Relaxed surfaces of Sc29S35 (R-3)

Miller indices refer to the conventional cell with roughly a = 9.7 Å, c = 44.7 Å. A slab's termination, or an adsorbate's site, needn't be the most stable one. Unless it was free, the lattice is the bulk crystal's, which may come from another functional.

A (3 -1 -2 10) slab (140 S and 116 Sc atoms), relaxed in r2SCAN+rVV10:
256
Lattice="18.6949 0 0 -5.0945 25.3127 0 0 0 22.9516" pbc="T T F"
S 4.531 15.95 6.91
S 3.12 23.167 6.874
S 7.346 1.507 7.062
S 6.591 5.137 7.069
S 5.649 8.8 7.23
S 4.969 12.167 7.229
S 3.18 0.647 7.418
S 17.735 3.594 7.441
S 2.478 4.283 7.424
S 17.03 7.199 7.399
S 1.885 7.999 7.448
S 16.294 10.812 7.405
S 1.19 11.442 7.444
S 12.016 13.679 7.444
S 15.553 14.39 7.43
S 0.303 15.1 7.427
S 14.066 21.641 7.439
S -1.183 22.326 7.429
S 14.214 2.887 7.479
S 13.474 6.5 7.462
S 12.748 10.083 7.482
S 11.299 17.303 7.496
S 14.788 18.005 7.452
S -0.462 18.712 7.45
S 3.626 19.531 7.539
S 10.571 20.931 7.453
S 9.847 24.571 7.497
S 13.341 25.275 7.459
S 10.733 2.18 7.636
S 9.976 5.775 7.643
S 9.212 9.361 7.612
S 8.467 13.001 7.558
S 7.098 20.236 7.555
Sc 1.236 2.154 7.67
Sc 0.531 5.802 7.689
Sc -0.25 9.362 7.724
Sc 3.529 10.123 7.654
Sc -0.904 12.951 7.686
Sc 6.091 14.37 7.745
Sc -1.681 16.567 7.674
S 7.834 16.614 7.664
Sc 5.541 17.971 7.663
Sc -2.43 20.196 7.677
Sc 4.799 21.722 7.654
Sc -3.144 23.818 7.671
S 6.413 23.871 7.689
Sc 3.947 25.273 7.685
Sc 16.3 1.426 7.816
Sc 8.263 3.568 7.76
Sc 15.59 5.051 7.804
Sc 7.509 7.174 7.788
Sc 14.889 8.643 7.796
Sc 6.973 10.815 7.773
Sc 10.651 11.547 7.839
Sc 14.124 12.242 7.793
Sc 9.947 15.138 7.85
Sc 13.39 15.817 7.803
Sc 12.645 19.481 7.809
Sc 11.919 23.082 7.81
Sc 12.878 0.734 7.888
Sc 12.133 4.344 7.858
Sc 11.389 7.94 7.863
Sc 9.238 18.794 7.86
Sc 8.528 22.397 7.87
Sc 3.663 0.729 9.889
Sc 2.927 4.372 9.904
Sc 0.681 15.162 9.922
Sc -0.779 22.418 9.912
Sc 2.064 7.909 10.042
Sc 1.319 11.611 10.039
Sc -0.158 18.77 9.953
Sc 3.393 19.491 10.039
S 4.877 2.866 10.115
Sc 17.774 3.617 10.123
S 4.125 6.507 10.1
Sc 13.567 6.483 10.129
Sc 17.063 7.219 10.081
S 3.41 10.102 10.086
Sc 16.357 10.804 10.079
S 2.664 13.703 10.079
Sc 12.085 13.71 10.111
Sc 15.607 14.406 10.105
S 1.958 17.366 10.084
Sc 14.884 18.039 10.142
S 1.246 20.891 10.087
Sc 10.628 20.955 10.121
Sc 14.13 21.654 10.136
S -3.057 23.847 10.146
S 0.505 24.53 10.07
S 1.311 2.153 10.155
Sc 14.286 2.899 10.154
S 0.582 5.752 10.158
S 7.795 7.19 10.222
S -0.149 9.38 10.199
Sc 12.783 10.122 10.167
S 7.057 10.844 10.2
S -0.888 13 10.161
S 6.322 14.435 10.18
S -1.61 16.578 10.166
Sc 11.341 17.3 10.174
S 5.583 18.083 10.157
S -2.352 20.236 10.161
S 4.867 21.641 10.159
Sc 9.91 24.573 10.172
S 4.165 25.31 10.172
Sc 13.412 25.26 10.158
S 16.405 1.43 10.268
Sc 10.571 2.084 10.293
S 8.546 3.603 10.296
S 12.086 4.323 10.338
S 15.674 5.057 10.266
Sc 9.829 5.784 10.298
S 14.922 8.667 10.269
S 10.589 11.535 10.307
S 14.213 12.252 10.274
Sc 8.344 12.973 10.304
S 9.872 15.141 10.314
S 13.485 15.869 10.279
S 12.74 19.478 10.268
Sc 6.977 20.215 10.33
S 12.02 23.111 10.262
S 12.812 0.698 10.373
S 11.346 7.938 10.351
Sc 9.009 9.341 10.396
Sc 7.59 16.541 10.368
S 9.163 18.754 10.353
S 8.429 22.409 10.367
Sc 6.115 23.838 10.387
S 3.488 0.683 12.584
Sc 4.941 2.877 12.621
S 2.755 4.339 12.598
Sc 4.328 6.552 12.584
S 2.046 7.952 12.638
Sc 3.574 10.119 12.648
S 1.328 11.558 12.645
Sc 2.908 13.752 12.555
S 0.571 15.155 12.6
S -0.169 18.769 12.614
S -0.895 22.395 12.578
Sc 0.707 24.568 12.564
S 17.872 3.615 12.683
S 17.127 7.223 12.673
S 16.399 10.84 12.677
S 15.69 14.426 12.683
S 4.122 15.903 12.73
Sc 2.088 17.309 12.654
S 14.938 18.036 12.686
S 3.372 19.49 12.656
Sc 1.346 21.008 12.659
S 14.207 21.663 12.683
S 13.497 25.294 12.689
Sc 16.482 1.439 12.816
S 7.05 1.451 12.792
Sc 1.289 2.138 12.831
S 14.269 2.857 12.791
S 6.334 5.01 12.794
Sc 15.728 5.053 12.809
Sc 0.576 5.792 12.777
S 13.527 6.515 12.786
S 5.596 8.657 12.771
Sc 15.005 8.686 12.846
Sc -0.168 9.383 12.84
S 12.805 10.093 12.791
S 4.86 12.249 12.752
Sc -0.866 12.971 12.785
S 12.066 13.713 12.752
Sc -1.65 16.61 12.823
S 11.335 17.34 12.793
Sc 12.838 19.476 12.829
Sc -2.369 20.194 12.798
S 7.04 20.226 12.836
S 10.606 20.94 12.797
S 2.658 23.096 12.779
Sc 12.105 23.145 12.793
Sc -3.087 23.832 12.779
S 9.88 24.558 12.806
S 10.672 2.201 12.865
Sc 8.524 3.601 12.913
S 9.959 5.727 12.868
S 9.253 9.39 12.873
Sc 10.598 11.482 12.912
Sc 14.255 12.288 12.873
S 8.507 12.991 12.865
Sc 9.853 15.183 12.91
Sc 13.549 15.873 12.871
S 7.792 16.585 12.851
S 6.318 23.875 12.881
Sc 12.696 0.675 13.04
Sc 12.075 4.323 12.999
Sc 11.236 7.931 13.03
Sc 8.99 18.721 13.047
Sc 8.255 22.363 13.062
Sc -0.001 0.011 15.142
Sc 3.389 0.696 15.082
Sc -0.727 3.612 15.143
Sc 2.679 4.299 15.092
Sc 17.222 7.276 15.148
Sc 1.97 7.954 15.102
Sc 1.267 11.546 15.112
Sc 0.528 15.153 15.089
Sc 15.022 18.042 15.148
Sc -0.216 18.749 15.093
Sc 14.312 21.666 15.135
Sc -0.961 22.359 15.063
Sc 5.826 8.723 15.206
Sc 16.488 10.851 15.159
Sc 4.944 12.277 15.179
Sc 12.167 13.73 15.227
Sc 15.723 14.45 15.155
Sc 4.408 15.919 15.164
Sc 3.654 19.524 15.191
Sc 7.118 1.371 15.298
Sc 14.347 2.897 15.275
Sc 6.377 5.122 15.289
S 4.083 6.479 15.287
Sc 13.598 6.525 15.278
Sc 12.821 10.142 15.266
Sc 8.388 12.969 15.298
S 2.705 13.731 15.339
S 1.941 17.318 15.308
Sc 11.386 17.291 15.262
S 1.184 20.912 15.316
Sc 10.681 20.938 15.282
Sc 2.875 23.132 15.267
S 0.41 24.534 15.263
Sc 9.967 24.587 15.281
S 4.82 2.857 15.397
S 8.291 3.562 15.412
S 3.45 10.092 15.393
S 13.101 0.766 15.522
S 16.546 1.452 15.512
S 1.346 2.162 15.499
S 12.38 4.381 15.501
S 15.824 5.088 15.499
S 0.618 5.79 15.455
S 11.614 7.992 15.524
S 15.059 8.703 15.521
S -0.099 9.414 15.508
S 10.728 11.65 15.507
S 14.318 12.281 15.546
S -0.831 13.009 15.47
S 10.032 15.094 15.504
S -1.557 16.593 15.489
S 9.439 18.81 15.528
S 12.877 19.498 15.51
S -2.297 20.206 15.473
S 8.737 22.446 15.534
S 12.177 23.131 15.493
S -3.024 23.834 15.454
S 13.582 15.894 15.553
S 6.948 10.925 15.723
S 6.268 14.293 15.722
S 5.326 17.955 15.883
S 4.571 21.585 15.889
S 7.387 7.143 16.042
S 3.703 25.239 16.078

A (0001) slab (70 S and 58 Sc atoms), relaxed in r2SCAN+rVV10:
128
Lattice="9.7592 0 0 0 16.9034 0 0 0 29.8168" pbc="T T F"
Sc 9.753 0 7.875
S 0.691 2.003 8.942
S 1.388 15.301 8.941
S 7.668 16.499 8.942
S 4.168 0.782 8.994
S 6.988 3.184 8.983
S 3.466 4.408 8.982
S 0.011 5.605 8.979
S 6.275 6.835 8.965
S 2.788 8.053 8.963
S 9.064 9.263 8.966
S 5.579 10.473 8.963
S 2.094 11.705 8.985
S 8.375 12.918 8.989
S 4.869 14.113 8.993
Sc 4.877 2.806 10.218
Sc 7.67 5.221 10.205
Sc 4.176 6.428 10.197
Sc 0.695 7.633 10.197
Sc 6.969 8.856 10.198
Sc 3.481 10.074 10.201
Sc 0.003 11.276 10.215
Sc 6.263 12.493 10.207
Sc 1.399 4.018 10.308
Sc 2.802 13.696 10.302
Sc 5.567 16.101 10.317
Sc 2.161 0.419 10.399
Sc 8.319 1.648 10.404
Sc 9.041 14.841 10.406
S 6.252 1.195 11.925
S 2.789 2.432 11.926
S 9.072 3.645 11.924
S 5.581 4.829 11.91
S 2.101 6.059 11.911
S 8.369 7.243 11.898
S 4.88 8.453 11.901
S 1.394 9.666 11.91
S 7.672 10.87 11.909
S 4.196 12.06 11.914
S 0.709 13.266 11.926
S 6.943 14.486 11.928
S 3.473 15.669 11.938
S 0.003 16.899 11.939
Sc 4.162 0.795 13.416
Sc 6.995 3.171 13.431
Sc 8.368 12.929 13.45
Sc 0.685 2.006 13.483
Sc 3.472 4.407 13.457
Sc 0.008 5.635 13.485
Sc 6.281 6.867 13.473
Sc 2.781 8.068 13.475
Sc 9.049 9.241 13.479
Sc 5.598 10.458 13.483
Sc 2.102 11.699 13.48
Sc 4.873 14.087 13.479
Sc 1.382 15.271 13.5
Sc 7.681 16.499 13.49
S 2.106 0.412 14.919
S 8.363 1.613 14.917
S 4.88 2.817 14.908
S 1.396 4.022 14.9
S 7.653 5.222 14.897
S 4.182 6.425 14.896
S 0.699 7.647 14.892
S 6.968 8.851 14.904
S 3.481 10.065 14.907
S 0 11.269 14.908
S 6.278 12.473 14.91
S 2.792 13.687 14.913
S 9.06 14.891 14.925
S 5.577 16.112 14.92
Sc 9.751 -0.001 16.332
Sc 9.075 3.628 16.334
Sc 2.078 6.039 16.327
Sc 8.378 7.267 16.317
Sc 4.886 8.451 16.338
Sc 7.657 10.839 16.337
Sc 4.161 12.08 16.333
Sc 0.711 13.297 16.338
Sc 6.978 14.47 16.342
Sc 3.478 15.671 16.344
Sc 6.287 1.227 16.36
Sc 2.764 2.463 16.385
Sc 5.598 4.839 16.401
Sc 1.392 9.609 16.367
S 4.179 0.805 17.906
S 0.687 1.989 17.892
S 6.97 3.202 17.891
S 3.507 4.44 17.892
S 9.756 5.638 17.878
S 6.286 6.869 17.879
S 2.816 8.052 17.889
S 9.05 9.271 17.89
S 5.563 10.478 17.903
S 2.087 11.668 17.908
S 8.365 12.872 17.907
S 4.879 14.084 17.915
S 1.39 15.295 17.919
S 7.658 16.479 17.906
Sc 1.44 3.987 19.413
Sc 7.599 5.216 19.418
Sc 0.718 7.697 19.411
Sc 8.36 1.617 19.509
Sc 4.192 6.436 19.5
Sc 6.957 8.842 19.515
Sc 2.089 0.413 19.611
Sc 4.882 2.828 19.599
Sc 3.496 10.045 19.61
Sc 9.757 11.262 19.602
Sc 6.278 12.464 19.616
Sc 2.79 13.682 19.619
Sc 9.064 14.904 19.619
Sc 5.583 16.11 19.62
S 9.748 0.03 20.838
S 6.294 1.227 20.835
S 2.771 2.45 20.834
S 5.591 4.852 20.823
S 4.891 8.425 20.824
S 1.384 9.62 20.827
S 7.665 10.833 20.832
S 9.068 3.632 20.875
S 2.091 6.039 20.875
S 8.371 7.236 20.876
S 4.18 12.064 20.853
S 0.695 13.274 20.85
S 6.971 14.485 20.853
S 3.484 15.703 20.852
Sc 0.006 5.635 21.942

A (3-1-24) slab (140 S and 116 Sc atoms), relaxed in r2SCAN+rVV10:
256
Lattice="15.9454 0 0 5.9729 25.12 0 0 0 29.0954" pbc="T T F"
S 15.639 0.126 7.011
S 16.611 3.732 6.981
S 18.273 10.729 6.992
S 19.877 17.989 7.026
S 20.795 21.607 6.963
S 18.986 14.401 7.087
S 16.862 7.367 7.78
Sc 1.15 1.634 8.094
Sc 3.702 12.373 8.118
Sc 4.51 15.968 8.095
Sc 5.39 19.57 8.052
Sc 6.242 23.186 8.06
Sc 2.077 5.14 8.195
Sc 2.953 8.829 8.202
S 4.336 6.549 8.676
S 6.907 17.303 8.746
S 3.512 2.972 8.806
S 5.207 10.122 8.82
S 6.053 13.724 8.75
S 7.762 20.907 8.778
S 8.613 24.504 8.763
Sc 4.641 0.777 9.594
Sc 5.499 4.393 9.603
Sc 6.335 7.941 9.612
Sc 7.194 11.572 9.623
Sc 8.046 15.152 9.579
Sc 8.887 18.75 9.586
Sc 9.752 22.334 9.574
S 7.641 5.755 9.816
S 9.333 12.958 9.833
S 10.185 16.557 9.825
S 11.04 20.126 9.845
S 11.906 23.697 9.819
S 6.774 2.169 9.853
S 8.466 9.361 9.858
Sc 16.382 7.477 10.154
S 0.489 1.804 10.499
S 3.054 12.527 10.518
S 4.721 19.71 10.466
S 5.566 23.346 10.472
S 1.378 5.327 10.618
S 2.24 8.977 10.621
S 3.861 16.135 10.564
Sc 7.855 0.004 10.747
Sc 8.695 3.607 10.739
Sc 9.547 7.201 10.747
Sc 11.26 14.406 10.744
Sc 12.14 17.976 10.749
Sc 12.985 21.56 10.746
Sc 10.405 10.807 10.754
S 10.87 4.961 11.016
S 11.727 8.59 11.02
S 12.594 12.212 11.006
S 13.477 15.76 11.018
S 14.341 19.355 11.027
S 15.191 22.919 11.049
S 10.047 1.383 11.054
Sc 4.963 13.929 11.185
Sc 5.826 17.625 11.159
Sc 6.534 21.207 11.187
Sc 7.43 24.779 11.199
Sc 2.428 3.14 11.286
Sc 3.478 6.757 11.304
Sc 4.164 10.447 11.311
S 3.74 0.955 11.887
Sc 12.124 2.79 11.878
S 4.616 4.54 11.94
Sc 12.83 6.351 11.877
S 5.482 8.218 11.934
Sc 13.711 10.092 11.878
S 6.313 11.8 11.946
Sc 14.667 13.591 11.884
S 7.146 15.373 11.881
Sc 15.456 17.185 11.904
S 7.993 18.963 11.894
Sc 16.402 20.741 11.909
S 8.849 22.546 11.859
Sc 17.266 24.315 11.894
S 14.897 7.84 12.127
S 14.097 4.247 12.215
S 15.787 11.407 12.208
S 13.266 0.632 12.279
Sc 6.765 5.979 12.343
S 16.742 15.033 12.284
S 17.58 18.513 12.303
S 18.401 22.15 12.274
Sc 5.92 2.363 12.379
Sc 7.622 9.562 12.391
Sc 8.502 13.169 12.369
Sc 9.353 16.72 12.36
Sc 10.191 20.333 12.38
Sc 11.087 23.903 12.35
Sc 18.882 16.356 12.97
S 7.118 0.204 13.101
S 7.959 3.782 13.09
S 8.803 7.375 13.093
S 9.657 10.98 13.094
S 10.512 14.575 13.086
S 11.353 18.163 13.08
S 12.225 21.732 13.093
Sc 9.231 1.575 13.614
Sc 10.067 5.183 13.573
Sc 10.899 8.775 13.575
Sc 11.756 12.403 13.552
S 4.227 14.211 13.623
Sc 12.605 15.979 13.552
S 5.056 17.703 13.602
Sc 13.475 19.539 13.562
S 5.986 21.336 13.627
Sc 14.333 23.123 13.587
S 1.734 3.353 13.671
S 2.598 6.98 13.655
S 3.425 10.563 13.698
S 6.847 24.912 13.708
S 11.351 2.993 14.247
S 12.192 6.576 14.245
S 13.877 13.762 14.237
Sc 2.865 1.252 14.326
Sc 4.481 8.425 14.338
S 13.032 10.185 14.253
S 14.728 17.359 14.27
S 15.61 20.943 14.254
Sc 7.937 22.699 14.303
S 16.478 24.488 14.265
Sc 3.556 4.839 14.398
Sc 5.289 12.016 14.402
Sc 6.23 15.58 14.376
Sc 6.974 19.204 14.358
Sc 12.702 0.772 14.72
Sc 13.643 4.336 14.693
Sc 15.376 11.512 14.697
Sc 17.931 22.267 14.737
S 5.9 6.167 14.842
Sc 14.451 7.926 14.758
S 7.581 13.359 14.848
Sc 16.067 15.1 14.77
S 8.427 16.984 14.83
Sc 16.968 18.772 14.792
S 9.295 20.528 14.841
S 10.177 24.113 14.825
S 5.055 2.59 14.859
S 6.74 9.776 14.851
S 15.507 5.789 15.397
S 16.333 9.371 15.44
S 17.198 12.999 15.424
S 18.058 16.559 15.387
Sc 6.327 0.372 15.544
S 14.705 2.14 15.472
Sc 7.176 3.948 15.544
Sc 8.033 7.576 15.52
Sc 8.865 11.169 15.522
Sc 9.701 14.776 15.482
Sc 10.572 18.349 15.509
S 18.919 20.136 15.468
Sc 11.43 21.932 15.533
S 19.849 23.768 15.494
S 8.42 1.776 16.01
S 9.275 5.372 16.001
S 10.129 8.977 16.003
S 10.973 12.569 16.006
S 11.814 16.148 15.995
S 12.68 19.739 16.002
S 13.552 23.308 16.015
Sc 6.022 25.116 16.126
Sc 10.43 3.182 16.727
Sc 11.31 6.79 16.704
Sc 13.012 13.988 16.716
Sc 13.818 17.568 16.745
Sc 14.714 21.138 16.716
Sc 15.552 24.752 16.735
S 2.19 1.318 16.812
Sc 12.167 10.373 16.752
S 5.666 15.72 16.816
S 6.503 19.321 16.821
S 7.325 22.959 16.793
S 3.145 4.944 16.887
S 4.835 12.105 16.88
S 4.035 8.511 16.968
S 12.619 4.552 17.149
S 11.786 0.978 17.215
Sc 4.265 2.76 17.211
Sc 5.221 6.259 17.218
S 13.449 8.133 17.162
Sc 6.102 10 17.219
S 14.316 11.811 17.155
Sc 6.808 13.561 17.218
S 15.192 15.396 17.208
Sc 7.639 17.156 17.201
S 16.056 18.925 17.236
Sc 8.503 20.73 17.187
S 16.912 22.509 17.201
Sc 9.449 24.286 17.192
Sc 14.768 5.905 17.785
Sc 15.454 9.594 17.791
Sc 16.504 13.211 17.809
Sc 13.969 2.423 17.911
Sc 17.475 16.693 17.896
Sc 18.371 20.264 17.908
Sc 19.079 23.846 17.936
S 8.885 14.969 18.041
S 9.714 18.553 18.046
S 5.455 0.591 18.078
S 6.337 4.139 18.09
S 7.205 7.762 18.075
S 8.062 11.391 18.079
S 10.564 22.117 18.068
Sc 8.527 5.545 18.342
Sc 9.385 9.15 18.349
Sc 11.077 16.347 18.348
Sc 11.92 19.912 18.349
Sc 12.765 23.495 18.346
Sc 7.672 1.945 18.351
Sc 10.237 12.745 18.357
S 15.071 0.216 18.532
S 16.692 7.374 18.474
S 17.554 11.024 18.477
S 15.878 3.824 18.578
S 18.442 14.548 18.596
S 19.339 18.126 18.623
S 20.184 21.761 18.63
Sc 2.549 8.875 18.941
S 10.466 6.99 19.237
S 12.158 14.183 19.243
S 9.599 3.394 19.262
S 11.291 10.596 19.279
S 12.999 17.774 19.277
S 13.865 21.345 19.25
S 14.719 24.915 19.27
Sc 10.886 1.2 19.516
Sc 11.738 4.78 19.473
Sc 12.597 8.41 19.483
Sc 13.433 11.959 19.492
Sc 14.291 15.574 19.502
Sc 15.153 19.137 19.521
Sc 16.018 22.722 19.51
S 12.879 2.628 20.345
S 13.724 6.229 20.275
S 15.42 13.379 20.29
S 16.292 16.968 20.332
S 17.143 20.565 20.317
S 17.998 24.168 20.35
S 14.596 9.802 20.42
Sc 15.979 7.523 20.894
Sc 16.855 11.211 20.9
Sc 14.422 0.384 21
Sc 15.23 3.979 20.978
Sc 17.781 14.717 21.001
Sc 18.662 18.285 21.035
Sc 19.515 21.901 21.043
S 18.015 8.984 21.316
S 15.891 1.951 22.008
S 16.604 5.623 22.104
S 18.267 12.62 22.115
S 19.238 16.225 22.085
S 20.055 19.865 22.132
S 20.974 23.482 22.069

A (3-1-27) slab (140 S and 116 Sc atoms), relaxed in r2SCAN+rVV10 with the first 104 atoms held:
256
Lattice="21.0888 0 0 -5.2822 20.4166 0 0 0 26.0812" pbc="T T F"
Sc 7.24 1.378 10.964
Sc 9.596 4.237 10.959
Sc 11.77 7.223 10.971
Sc -2.572 15.986 10.976
Sc -0.295 18.893 10.953
S 9.926 1.624 11.168
S 12.201 4.569 11.169
S 14.449 7.463 11.182
S 16.719 10.38 11.161
S -2.11 13.307 11.18
S 0.137 16.231 11.154
S 2.383 19.137 11.156
Sc 12.534 1.96 11.419
Sc 14.801 4.868 11.423
Sc 17.063 7.786 11.412
Sc -1.772 10.689 11.422
Sc 0.487 13.627 11.433
Sc 2.756 16.533 11.427
Sc 4.992 19.448 11.431
S 15.054 2.332 11.737
S 17.319 5.253 11.743
S -1.511 8.161 11.739
S 0.745 11.091 11.734
S 3.003 14 11.729
S 5.269 16.92 11.736
S 7.52 19.835 11.736
Sc 17.567 2.719 12.045
Sc -1.253 5.625 12.04
Sc 5.522 14.385 12.049
Sc 10.049 20.221 12.042
Sc 1.006 8.563 12.051
Sc 3.26 11.466 12.061
Sc 7.789 17.292 12.054
S 17.94 0.115 12.316
S 20.186 3.022 12.319
S 1.344 5.945 12.293
S 3.604 8.872 12.311
S 5.874 11.79 12.291
S 8.122 14.684 12.304
S 10.397 17.629 12.305
Sc 20.618 0.359 12.519
Sc 1.806 3.266 12.497
Sc 8.553 12.029 12.502
Sc 10.727 15.015 12.514
Sc 13.083 17.875 12.509
Sc 3.957 6.217 12.579
Sc 6.263 9.199 12.574
S 6.438 6.681 12.845
S 1.916 0.837 12.916
S 4.186 3.778 12.905
S 8.682 9.596 12.891
S 11.007 12.525 12.915
S 13.21 15.373 12.911
S 15.477 18.34 12.897
Sc 13.549 12.835 13.165
S 7.105 1.476 13.426
S 9.374 4.416 13.414
S 11.62 7.331 13.434
S 13.887 10.297 13.419
S 16.09 13.145 13.416
S -2.673 16.074 13.44
S -0.43 18.99 13.485
Sc 9.484 1.987 13.833
Sc 11.762 4.894 13.811
Sc 14.014 7.795 13.822
Sc 16.37 10.655 13.816
Sc -2.544 13.641 13.829
Sc -0.254 16.471 13.756
Sc 2.052 19.453 13.751
S 12.193 2.232 14.011
S 14.439 5.138 14.014
S 16.7 8.041 14.025
S -2.114 10.987 14.027
S 0.134 13.88 14.039
S 2.405 16.798 14.019
S 4.664 19.725 14.037
Sc 14.813 2.534 14.285
Sc 17.048 5.449 14.288
Sc -1.781 8.378 14.276
Sc 0.487 11.285 14.281
Sc 2.749 14.204 14.27
Sc 5.002 17.107 14.279
Sc 7.261 20.045 14.291
S 15.06 0.001 14.587
S 17.326 2.921 14.594
S 19.577 5.836 14.594
S 0.739 8.75 14.594
S 3.005 11.671 14.601
S 5.264 14.579 14.596
S 7.519 17.509 14.591
Sc 17.578 0.386 14.907
Sc 19.845 3.293 14.911
Sc 1.016 6.222 14.899
Sc 3.252 9.137 14.903
Sc 5.521 12.043 14.897
Sc 7.781 14.981 14.909
Sc 10.034 17.884 14.918
S 12.648 18.207 15.149
S 20.178 0.684 15.161
S 1.365 3.63 15.162
S 3.626 6.533 15.174
S 5.871 9.439 15.176
S 8.118 12.363 15.15
S 10.378 15.29 15.169
S 5.268 2.899 7.07
S 9.715 8.736 7.073
S 11.93 11.777 7.203
S 14.258 14.681 7.174
S -4.493 17.633 7.229
S -2.398 20.373 7.258
S 7.204 6.059 7.767
Sc -2.019 17.903 7.815
Sc 11.781 9.541 8.017
Sc 5.138 0.728 8.054
Sc 7.316 3.605 8.065
Sc 9.617 6.599 8.057
Sc 14.024 12.468 8.061
Sc 16.364 15.267 8.059
S 10.026 3.893 8.198
S 14.571 9.724 8.249
S -1.944 15.423 8.212
S 0.395 18.446 8.174
S 7.82 0.963 8.321
S 12.307 6.785 8.315
S 16.836 12.608 8.256
S 12.847 1.718 8.719
S 15.098 4.639 8.73
S 17.367 7.547 8.72
S -1.447 10.444 8.72
S 0.829 13.338 8.739
S 3.099 16.27 8.731
S 5.333 19.211 8.73
Sc -4.191 19.556 8.671
Sc 10.332 1.354 8.757
Sc 12.561 4.253 8.754
Sc 14.825 7.188 8.769
Sc 17.091 10.089 8.754
Sc -1.713 12.967 8.777
Sc 0.577 15.887 8.759
Sc 2.817 18.827 8.777
Sc 15.296 2.148 9.323
S 17.888 2.479 9.333
Sc 17.564 5.061 9.332
S -0.917 5.421 9.311
Sc -1.249 7.972 9.331
S 1.353 8.271 9.328
Sc 1.029 10.85 9.332
S 3.629 11.199 9.339
Sc 3.276 13.791 9.321
S 5.879 14.106 9.342
Sc 5.536 16.713 9.328
S 8.122 17.035 9.341
Sc 7.773 19.653 9.324
S 10.327 19.953 9.314
S 20.533 0.435 9.903
Sc -0.65 2.971 9.882
S 1.81 3.242 9.939
Sc 1.659 5.721 9.872
Sc 3.861 8.664 9.889
Sc 6.199 11.528 9.874
Sc 8.458 14.437 9.864
Sc 10.697 17.372 9.865
Sc 12.772 20.31 9.883
S 4.172 6.148 9.979
S 6.377 8.992 9.974
S 8.625 11.974 9.962
S 10.877 14.913 9.982
S 13.128 17.863 9.952
Sc 6.744 6.432 10.235
S -2.674 18.406 10.267
S 4.844 0.905 10.479
S 7.096 3.866 10.539
S 9.318 6.74 10.538
S 11.647 9.643 10.497
S 16.155 15.469 10.492
S 13.898 12.572 10.602
Sc 14.057 10.049 10.867
Sc 16.389 13.011 10.876
Sc 1.671 1.03 15.402
Sc 4.063 3.887 15.392
Sc 6.324 6.759 15.428
Sc 8.604 9.655 15.404
Sc 15.313 18.438 15.393
Sc 10.734 12.625 15.471
Sc 13.043 15.621 15.468
S 13.209 13.104 15.728
S 4.174 1.387 15.794
S 8.692 7.242 15.847
S 10.956 10.204 15.84
S 15.451 16.024 15.841
S -3.325 18.937 15.794
S 6.433 4.336 15.852
Sc -0.748 19.237 16.099
S 16.233 10.763 16.348
S 9.441 2.003 16.371
S 11.709 4.924 16.357
S 13.967 7.849 16.357
S -2.606 13.695 16.368
S -0.365 16.672 16.355
Sc 2.151 16.993 16.445
S 1.834 19.51 16.354
Sc 11.867 2.468 16.459
Sc 14.126 5.389 16.458
Sc 16.389 8.304 16.468
Sc -2.438 11.232 16.47
Sc -0.178 14.134 16.46
Sc 4.34 19.96 16.46
Sc 14.8 0.198 16.999
S 14.462 2.797 16.984
Sc 17.072 3.119 17.008
S 16.718 5.714 16.99
Sc 19.323 6.022 17.009
S -2.109 8.63 16.988
Sc 0.49 8.955 17.004
S 0.142 11.556 16.994
Sc 2.738 11.876 17.005
S 2.391 14.463 16.997
Sc 4.99 14.801 17.002
S 4.661 17.396 16.999
Sc 7.258 17.704 17
S 6.915 20.304 16.99
S 17.265 0.627 17.593
Sc 19.811 1.006 17.574
S 19.524 3.544 17.605
Sc 0.96 3.904 17.58
S 0.693 6.46 17.589
Sc 3.235 6.822 17.569
S 2.956 9.381 17.6
Sc 5.503 9.732 17.577
S 5.21 12.296 17.593
Sc 7.758 12.656 17.567
S 7.463 15.206 17.602
Sc 10.008 15.58 17.579
S 9.722 18.13 17.605
Sc 12.265 18.489 17.562
S 3.473 4.288 18.022
S 7.999 10.138 18.043
S 14.777 18.892 18.022
S 1.25 1.362 18.14
S 5.74 7.204 18.062
S 10.272 13.061 18.07
S 12.522 15.959 18.078
Sc 3.969 1.634 18.28
Sc 6.275 4.465 18.346
Sc 8.541 7.363 18.345
Sc 10.802 10.291 18.336
Sc 13.087 13.196 18.283
Sc 15.307 16.135 18.329
Sc -3.618 19.074 18.279
S -1.207 19.587 18.556
S 15.18 13.912 19.142
S 8.355 5.158 19.228
S 10.615 8.104 19.234
S 12.918 11.015 19.164
S 6.004 2.258 19.275
S -3.722 16.946 19.275

A (0001) slab (35 S and 29 Sc atoms), relaxed in r2SCAN+rVV10 with the first 28 atoms held:
64
Lattice="9.7592 0 0 -4.8796 8.4517 0 0 0 28.3006" pbc="T T F"
S 0 0 11.933
S 6.261 1.197 11.92
S 2.786 2.431 11.92
S -0.685 3.633 11.916
S 5.592 4.823 11.92
S 2.076 6.042 11.916
S -1.391 7.228 11.916
Sc 4.173 0.802 13.468
Sc 0.689 2.007 13.484
Sc 6.978 3.213 13.468
Sc 3.487 4.437 13.468
Sc 0 5.634 13.477
Sc -3.486 6.852 13.484
Sc 2.797 8.045 13.484
S 2.095 0.408 14.912
S 8.359 1.61 14.912
S 4.88 2.817 14.908
S 1.401 4.024 14.905
S -2.095 5.227 14.905
S 4.185 6.434 14.912
S 0.694 7.653 14.905
Sc 0 0 16.339
Sc 6.272 1.198 16.349
Sc 2.781 2.421 16.349
Sc -0.689 3.628 16.332
Sc 5.586 4.833 16.349
Sc 2.082 6.041 16.332
Sc -1.394 7.234 16.332
Sc 0 0 7.878
S 0.7 2.016 8.922
S -3.484 6.838 8.922
S 2.784 8.05 8.922
S 4.17 0.793 8.983
S 6.988 3.215 8.983
S 3.481 4.444 8.983
S 0 5.634 8.985
Sc 4.88 2.817 10.21
Sc 1.39 4.039 10.283
Sc -2.077 5.228 10.283
Sc 0.686 7.636 10.283
Sc 2.15 0.41 10.38
Sc 8.329 1.657 10.38
Sc 4.16 6.384 10.38
S 4.181 0.801 17.902
S 0.698 2.013 17.906
S 6.975 3.22 17.902
S 3.483 4.43 17.902
S 0 5.634 17.905
S -3.486 6.841 17.906
S 2.787 8.05 17.906
Sc 2.091 0.403 19.607
Sc 8.364 1.609 19.607
Sc 4.88 2.817 19.601
Sc 1.393 4.024 19.61
Sc -2.091 5.233 19.61
Sc 4.183 6.439 19.607
Sc 0.698 7.646 19.61
S 0 0 20.845
S 6.272 1.208 20.844
S 2.79 2.416 20.844
S -0.698 3.621 20.845
S 5.577 4.828 20.844
S 2.093 6.036 20.845
S -1.394 7.246 20.845
